Relaxed structures from a DFT study of WF3 adsorbed on Si-terminated tetragonal WSi2(112)

They can include metastable forms and reference structures, such as a clean host or a free molecule. Learned potentials proposed many of the starting structures, and made any amorphous part.

A slab (F3Si60W25), relaxed in rev-vdW-DF2 with the first 48 atoms held:
88
Lattice="12.8777 0 0 -3.2607 9.6582 0 0 0 25" pbc="T T F"
Si 3.079 3.092 6
Si 9.518 3.092 6
Si -0.154 6.311 6
Si 6.285 6.311 6
Si 3.051 9.531 6
Si 9.49 9.531 6
Si 5.51 2.3 6.67
Si 11.949 2.3 6.67
Si 2.276 5.519 6.67
Si 8.715 5.519 6.67
Si -0.957 8.739 6.67
Si 5.482 8.739 6.67
W 1.479 1.485 7.322
W 7.918 1.485 7.322
W 4.685 4.705 7.322
W 11.124 4.705 7.322
W 1.451 7.924 7.322
W 7.89 7.924 7.322
Si 3.887 0.671 7.973
Si 10.326 0.671 7.973
Si 0.654 3.89 7.973
Si 7.093 3.89 7.973
Si 3.86 7.109 7.973
Si 10.299 7.109 7.973
Si 3.085 3.098 8.643
Si 9.524 3.098 8.643
Si -0.148 6.317 8.643
Si 6.29 6.317 8.643
Si 3.057 9.537 8.643
Si 9.496 9.537 8.643
W 5.493 2.283 9.294
W 11.932 2.283 9.294
W 2.26 5.503 9.294
W 8.699 5.503 9.294
W -0.973 8.722 9.294
W 5.465 8.722 9.294
Si 1.462 1.468 9.946
Si 7.901 1.468 9.946
Si 4.668 4.688 9.946
Si 11.107 4.688 9.946
Si 1.435 7.907 9.946
Si 7.874 7.907 9.946
Si 3.893 0.676 10.616
Si 10.332 0.676 10.616
Si 0.66 3.896 10.616
Si 7.099 3.896 10.616
Si 3.866 7.115 10.616
Si 10.304 7.115 10.616
W 9.512 3.083 11.233
W 3.077 3.091 11.274
W -0.167 6.301 11.279
W 6.294 6.311 11.284
W 3.048 9.527 11.274
W 9.491 9.537 11.292
Si 5.5 2.305 11.873
Si 11.933 2.293 11.885
Si 2.254 5.519 11.875
Si 8.716 5.5 11.882
Si -0.966 8.73 11.876
Si 5.481 8.731 11.874
Si 11.088 4.665 12.59
Si 7.901 1.441 12.707
Si 1.456 1.48 12.763
Si 4.665 4.678 12.777
Si 1.432 7.902 12.778
Si 7.899 7.887 12.764
W 3.913 0.721 13.179
W 10.353 0.698 13.178
W 7.137 3.916 13.185
W 0.632 3.953 13.204
W 3.889 7.146 13.183
W 10.357 7.086 13.199
Si 3.065 3.066 13.893
Si 6.292 6.285 13.894
Si 3.048 9.48 13.897
Si 9.503 9.504 13.908
Si 9.4 2.943 14.007
Si -0.124 6.311 14.031
Si 5.756 2.188 14.364
Si 11.926 2.389 14.416
Si 8.883 5.441 14.417
Si 2.427 5.48 14.361
Si -0.823 8.737 14.351
Si 5.645 8.698 14.374
W 11.052 4.56 15.325
F 9.449 2.974 15.77
F -0.384 6.023 15.851
F 11.008 4.462 17.198

A slab (F3Si60W25), relaxed in rev-vdW-DF2 with the first 48 atoms held:
88
Lattice="12.8777 0 0 -3.2607 9.6582 0 0 0 25" pbc="T T F"
Si 3.079 3.092 6
Si 9.518 3.092 6
Si -0.154 6.311 6
Si 6.285 6.311 6
Si 3.051 9.531 6
Si 9.49 9.531 6
Si 5.51 2.3 6.67
Si 11.949 2.3 6.67
Si 2.276 5.519 6.67
Si 8.715 5.519 6.67
Si -0.957 8.739 6.67
Si 5.482 8.739 6.67
W 1.479 1.485 7.322
W 7.918 1.485 7.322
W 4.685 4.705 7.322
W 11.124 4.705 7.322
W 1.451 7.924 7.322
W 7.89 7.924 7.322
Si 3.887 0.671 7.973
Si 10.326 0.671 7.973
Si 0.654 3.89 7.973
Si 7.093 3.89 7.973
Si 3.86 7.109 7.973
Si 10.299 7.109 7.973
Si 3.085 3.098 8.643
Si 9.524 3.098 8.643
Si -0.148 6.317 8.643
Si 6.29 6.317 8.643
Si 3.057 9.537 8.643
Si 9.496 9.537 8.643
W 5.493 2.283 9.294
W 11.932 2.283 9.294
W 2.26 5.503 9.294
W 8.699 5.503 9.294
W -0.973 8.722 9.294
W 5.465 8.722 9.294
Si 1.462 1.468 9.946
Si 7.901 1.468 9.946
Si 4.668 4.688 9.946
Si 11.107 4.688 9.946
Si 1.435 7.907 9.946
Si 7.874 7.907 9.946
Si 3.893 0.676 10.616
Si 10.332 0.676 10.616
Si 0.66 3.896 10.616
Si 7.099 3.896 10.616
Si 3.866 7.115 10.616
Si 10.304 7.115 10.616
W 3.073 3.087 11.309
W 9.526 3.091 11.289
W -0.156 6.325 11.286
W 6.278 6.306 11.268
W 3.054 9.53 11.268
W 9.49 9.53 11.257
Si 5.506 2.288 11.884
Si 11.943 2.291 11.89
Si 2.261 5.522 11.885
Si 8.712 5.508 11.877
Si -0.965 8.733 11.893
Si 5.472 8.735 11.875
Si 1.458 1.469 12.624
Si 4.68 4.697 12.735
Si 7.856 7.889 12.735
Si 7.895 1.46 12.786
Si 11.113 4.681 12.786
Si 1.428 7.917 12.775
W 3.891 0.71 13.176
W 10.357 0.676 13.164
W 0.694 3.896 13.174
W 7.128 3.922 13.18
W 10.314 7.134 13.166
W 3.886 7.153 13.175
Si 9.515 3.083 13.897
Si -0.148 6.294 13.904
Si 6.256 6.293 13.891
Si 3.029 9.532 13.893
Si 9.478 9.512 13.89
Si 3.099 3.106 13.979
Si 11.951 2.297 14.405
Si 5.568 2.359 14.389
Si 2.413 5.52 14.384
Si 8.698 5.659 14.386
Si -0.961 8.741 14.41
Si 5.582 8.751 14.386
W 1.509 1.514 15.274
F 3.074 1.265 16.4
F 1.254 3.084 16.395
F 0.572 0.593 16.715

A slab (F3Si60W25), relaxed in rev-vdW-DF2 with the first 48 atoms held:
88
Lattice="12.8777 0 0 -3.2607 9.6582 0 0 0 25" pbc="T T F"
Si 3.079 3.092 6
Si 9.518 3.092 6
Si -0.154 6.311 6
Si 6.285 6.311 6
Si 3.051 9.531 6
Si 9.49 9.531 6
Si 5.51 2.3 6.67
Si 11.949 2.3 6.67
Si 2.276 5.519 6.67
Si 8.715 5.519 6.67
Si -0.957 8.739 6.67
Si 5.482 8.739 6.67
W 1.479 1.485 7.322
W 7.918 1.485 7.322
W 4.685 4.705 7.322
W 11.124 4.705 7.322
W 1.451 7.924 7.322
W 7.89 7.924 7.322
Si 3.887 0.671 7.973
Si 10.326 0.671 7.973
Si 0.654 3.89 7.973
Si 7.093 3.89 7.973
Si 3.86 7.109 7.973
Si 10.299 7.109 7.973
Si 3.085 3.098 8.643
Si 9.524 3.098 8.643
Si -0.148 6.317 8.643
Si 6.29 6.317 8.643
Si 3.057 9.537 8.643
Si 9.496 9.537 8.643
W 5.493 2.283 9.294
W 11.932 2.283 9.294
W 2.26 5.503 9.294
W 8.699 5.503 9.294
W -0.973 8.722 9.294
W 5.465 8.722 9.294
Si 1.462 1.468 9.946
Si 7.901 1.468 9.946
Si 4.668 4.688 9.946
Si 11.107 4.688 9.946
Si 1.435 7.907 9.946
Si 7.874 7.907 9.946
Si 3.893 0.676 10.616
Si 10.332 0.676 10.616
Si 0.66 3.896 10.616
Si 7.099 3.896 10.616
Si 3.866 7.115 10.616
Si 10.304 7.115 10.616
W 3.083 3.093 11.269
W 9.513 3.09 11.267
W -0.163 6.309 11.306
W 6.286 6.31 11.277
W 3.051 9.529 11.28
W 9.486 9.532 11.261
Si 5.508 2.297 11.883
Si 11.947 2.288 11.876
Si 2.269 5.525 11.883
Si 8.71 5.516 11.92
Si -0.956 8.734 11.944
Si 5.483 8.731 11.878
Si 1.464 1.472 12.708
Si 4.664 4.678 12.745
Si 11.094 4.68 12.724
Si 7.867 7.903 12.744
Si 7.892 1.475 12.757
Si 1.418 7.906 12.82
W 3.913 0.705 13.184
W 10.365 0.701 13.184
W 0.696 3.897 13.168
W 7.125 3.929 13.194
W 3.899 7.138 13.187
W 10.335 7.132 13.16
Si 3.057 3.059 13.889
Si 9.469 3.127 13.88
Si -0.114 6.264 13.939
Si 6.254 6.318 13.892
Si 3.009 9.527 13.898
Si 9.452 9.535 13.872
Si 5.514 2.4 14.377
Si 11.842 2.536 14.373
Si 2.413 5.483 14.387
Si 5.42 8.923 14.381
Si 8.575 5.832 14.538
Si -1.107 9.014 14.552
W -2.146 6.896 15.763
F 11.125 5.083 16.151
F 9.579 8.063 16.681
F -0.802 7.252 17.097

A slab (F3Si60W25), relaxed in rev-vdW-DF2 with the first 48 atoms held:
88
Lattice="12.8777 0 0 -3.2607 9.6582 0 0 0 25" pbc="T T F"
Si 3.079 3.092 6
Si 9.518 3.092 6
Si -0.154 6.311 6
Si 6.285 6.311 6
Si 3.051 9.531 6
Si 9.49 9.531 6
Si 5.51 2.3 6.67
Si 11.949 2.3 6.67
Si 2.276 5.519 6.67
Si 8.715 5.519 6.67
Si -0.957 8.739 6.67
Si 5.482 8.739 6.67
W 1.479 1.485 7.322
W 7.918 1.485 7.322
W 4.685 4.705 7.322
W 11.124 4.705 7.322
W 1.451 7.924 7.322
W 7.89 7.924 7.322
Si 3.887 0.671 7.973
Si 10.326 0.671 7.973
Si 0.654 3.89 7.973
Si 7.093 3.89 7.973
Si 3.86 7.109 7.973
Si 10.299 7.109 7.973
Si 3.085 3.098 8.643
Si 9.524 3.098 8.643
Si -0.148 6.317 8.643
Si 6.29 6.317 8.643
Si 3.057 9.537 8.643
Si 9.496 9.537 8.643
W 5.493 2.283 9.294
W 11.932 2.283 9.294
W 2.26 5.503 9.294
W 8.699 5.503 9.294
W -0.973 8.722 9.294
W 5.465 8.722 9.294
Si 1.462 1.468 9.946
Si 7.901 1.468 9.946
Si 4.668 4.688 9.946
Si 11.107 4.688 9.946
Si 1.435 7.907 9.946
Si 7.874 7.907 9.946
Si 3.893 0.676 10.616
Si 10.332 0.676 10.616
Si 0.66 3.896 10.616
Si 7.099 3.896 10.616
Si 3.866 7.115 10.616
Si 10.304 7.115 10.616
W 3.079 3.077 11.308
W 9.527 3.082 11.287
W -0.156 6.332 11.291
W 6.275 6.306 11.264
W 3.045 9.534 11.279
W 9.491 9.528 11.254
Si 5.502 2.28 11.895
Si 11.946 2.296 11.906
Si 2.258 5.529 11.889
Si 8.709 5.502 11.869
Si -0.962 8.728 11.882
Si 5.472 8.745 11.879
Si 1.449 1.471 12.588
Si 4.683 4.706 12.715
Si 7.86 7.874 12.73
Si 7.909 1.47 12.791
Si 11.116 4.662 12.791
Si 1.433 7.927 12.809
W 10.298 7.104 13.141
W 10.377 0.685 13.188
W 0.694 3.905 13.173
W 7.127 3.93 13.168
W 3.889 7.154 13.177
W 3.885 0.721 13.259
Si 9.531 3.07 13.903
Si -0.155 6.284 13.911
Si 6.277 6.269 13.889
Si 3.057 9.548 13.9
Si 9.469 9.468 13.895
Si 3.083 3.14 13.975
Si 5.563 2.417 14.4
Si 2.42 5.518 14.388
Si 8.8 5.533 14.381
Si -1.01 8.67 14.368
Si 5.694 8.656 14.381
Si 12.105 2.205 14.474
W 1.596 1.417 15.19
F 3.687 0.847 15.625
F 1.819 2.812 16.521
F 1.12 0.418 16.782

A slab (F3Si60W25), relaxed in rev-vdW-DF2 with the first 48 atoms held:
88
Lattice="12.8777 0 0 -3.2607 9.6582 0 0 0 25" pbc="T T F"
Si 3.079 3.092 6
Si 9.518 3.092 6
Si -0.154 6.311 6
Si 6.285 6.311 6
Si 3.051 9.531 6
Si 9.49 9.531 6
Si 5.51 2.3 6.67
Si 11.949 2.3 6.67
Si 2.276 5.519 6.67
Si 8.715 5.519 6.67
Si -0.957 8.739 6.67
Si 5.482 8.739 6.67
W 1.479 1.485 7.322
W 7.918 1.485 7.322
W 4.685 4.705 7.322
W 11.124 4.705 7.322
W 1.451 7.924 7.322
W 7.89 7.924 7.322
Si 3.887 0.671 7.973
Si 10.326 0.671 7.973
Si 0.654 3.89 7.973
Si 7.093 3.89 7.973
Si 3.86 7.109 7.973
Si 10.299 7.109 7.973
Si 3.085 3.098 8.643
Si 9.524 3.098 8.643
Si -0.148 6.317 8.643
Si 6.29 6.317 8.643
Si 3.057 9.537 8.643
Si 9.496 9.537 8.643
W 5.493 2.283 9.294
W 11.932 2.283 9.294
W 2.26 5.503 9.294
W 8.699 5.503 9.294
W -0.973 8.722 9.294
W 5.465 8.722 9.294
Si 1.462 1.468 9.946
Si 7.901 1.468 9.946
Si 4.668 4.688 9.946
Si 11.107 4.688 9.946
Si 1.435 7.907 9.946
Si 7.874 7.907 9.946
Si 3.893 0.676 10.616
Si 10.332 0.676 10.616
Si 0.66 3.896 10.616
Si 7.099 3.896 10.616
Si 3.866 7.115 10.616
Si 10.304 7.115 10.616
W 3.075 3.088 11.308
W 9.527 3.091 11.256
W -0.158 6.321 11.287
W 6.277 6.314 11.266
W 3.058 9.522 11.267
W 9.486 9.528 11.254
Si 5.506 2.285 11.871
Si 11.929 2.301 11.906
Si 2.25 5.514 11.888
Si 8.716 5.519 11.869
Si -0.958 8.723 11.881
Si 5.479 8.741 11.871
Si 1.457 1.458 12.544
Si 4.688 4.696 12.718
Si 7.884 1.452 12.821
Si 11.115 4.661 12.812
Si 1.431 7.908 12.781
Si 7.868 7.894 12.751
W 3.917 0.693 13.174
W 10.362 0.704 13.191
W 0.678 3.877 13.217
W 7.109 3.918 13.156
W 3.893 7.141 13.182
W 10.314 7.146 13.186
Si 9.487 3.055 13.854
Si -0.147 6.277 13.904
Si 6.278 6.269 13.884
Si 3.028 9.515 13.887
Si 9.491 9.533 13.911
Si 3.091 3.03 14.01
Si 2.448 5.466 14.355
Si 8.797 5.516 14.357
Si 5.648 8.702 14.358
Si -0.969 8.817 14.389
Si 5.589 2.357 14.477
Si 12.068 2.258 14.611
W 1.565 1.446 15.137
F 5.594 2.284 16.102
F 11.493 2.569 16.114
F 1.637 1.451 17.005
